Relaxed structures: β-Al0.25Ga1.75O3/β-Al1.5In0.5O3 on β-Al0.75Ga1.25O3(−201)

Each layer is strained to the substrate's lattice, and an alloy is one ordered cell. In a superlattice, the layers' middles were held while the interfaces relaxed.

A superlattice of the two layers (Al21Ga21In6O72), relaxed in r2SCAN:
120
Lattice="14.5304 0 0 0 2.991 0 5.8112 0 28.3483" pbc="T T T"
O 3.243 0 0.935
O 5.523 1.496 0.917
O 12.972 0 0.954
O 10.633 1.496 1.059
O 0.941 1.496 1.233
O 7.927 0 1.332
Ga 14.583 0 1.807
Ga 7.063 1.496 1.906
Ga 3.414 0 2.797
Ga 10.645 1.496 2.91
O 9.76 0 3.492
O 2.588 1.496 3.462
O 5.088 0 3.592
O 14.68 0 3.679
O 7.435 1.496 3.735
O 12.3 1.496 3.672
Al 8.358 0 4.71
Ga 12.937 0 4.703
Ga 1.097 1.496 4.723
Ga 5.704 1.496 4.69
O 6.7 0 5.7
O 8.983 1.496 5.685
O 13.889 1.496 5.738
O 1.746 0 5.752
O 4.257 1.496 5.942
O 11.471 0 5.963
Ga 3.389 0 6.545
Ga 10.596 1.496 6.553
Ga 6.819 0 7.559
Ga 14.014 1.496 7.599
O 13.154 0 8.211
O 5.956 1.496 8.162
O 8.473 0 8.341
O 3.531 0 8.399
O 10.841 1.496 8.41
O 15.676 1.496 8.368
Al 11.733 0 9.41
Ga 16.315 0 9.41
Ga 4.502 1.496 9.415
Ga 9.106 1.496 9.394
O 10.08 0 10.417
O 2.773 1.496 10.395
O 12.356 1.496 10.376
O 5.128 0 10.497
O 7.625 1.496 10.636
O 14.873 0 10.687
Ga 13.962 1.496 11.226
Ga 6.79 0 11.298
Ga 3.072 1.496 12.217
Ga 10.149 0 12.289
O 16.762 0 12.811
O 9.271 1.496 12.866
O 4.656 1.496 13.119
O 14.046 1.496 13.075
O 7.005 0 13.15
O 11.751 0 13.155
Ga 5.268 0 14.16
In 15.158 0 14.15
Al 7.939 1.496 14.155
Ga 12.364 1.496 14.216
O 8.595 0 15.103
O 6.257 1.496 15.155
O 13.307 0 15.292
O 10.886 1.496 15.431
O 15.889 1.496 15.377
O 3.77 0 15.464
Al 10.143 0 15.982
Al 17.492 1.496 16
Al 6.36 1.496 16.923
Al 13.556 0 17.084
O 5.618 0 17.495
O 7.952 1.496 17.596
O 12.784 1.496 17.578
O 10.489 0 17.758
O 17.396 1.496 17.779
O 15.08 0 17.971
Al 11.42 1.496 18.802
In 3.967 0 18.863
In 8.615 0 18.862
Al 15.719 1.496 18.92
O 12.058 0 19.771
O 9.767 1.496 19.9
O 16.636 0 19.981
O 4.653 1.496 20.106
O 14.341 1.496 20.153
O 7.001 0 20.268
Al 13.585 0 20.685
Al 6.222 1.496 20.803
Al 9.762 1.496 21.662
Al 16.928 0 21.78
O 8.982 0 22.197
O 16.173 1.496 22.312
O 11.33 1.496 22.359
O 13.878 0 22.484
O 6.216 1.496 22.564
O 18.456 0 22.694
In 7.371 0 23.609
In 12.016 0 23.602
Al 14.794 1.496 23.553
Al 19.093 1.496 23.663
O 15.434 0 24.499
O 5.496 0 24.71
O 13.101 1.496 24.707
O 8.035 1.496 24.876
O 17.73 1.496 24.892
O 10.361 0 24.966
Al 16.958 0 25.389
Al 9.629 1.496 25.552
Al 5.849 0 26.489
Al 12.97 1.496 26.493
O 12.153 0 27.038
O 19.632 1.496 27.039
O 14.579 1.496 27.108
O 17.192 0 27.185
O 9.775 1.496 27.321
O 7.414 0 27.352
Al 10.714 0 28.303
In 15.329 0 28.322
Al 8.085 1.496 28.294
Ga 18.146 1.496 28.262
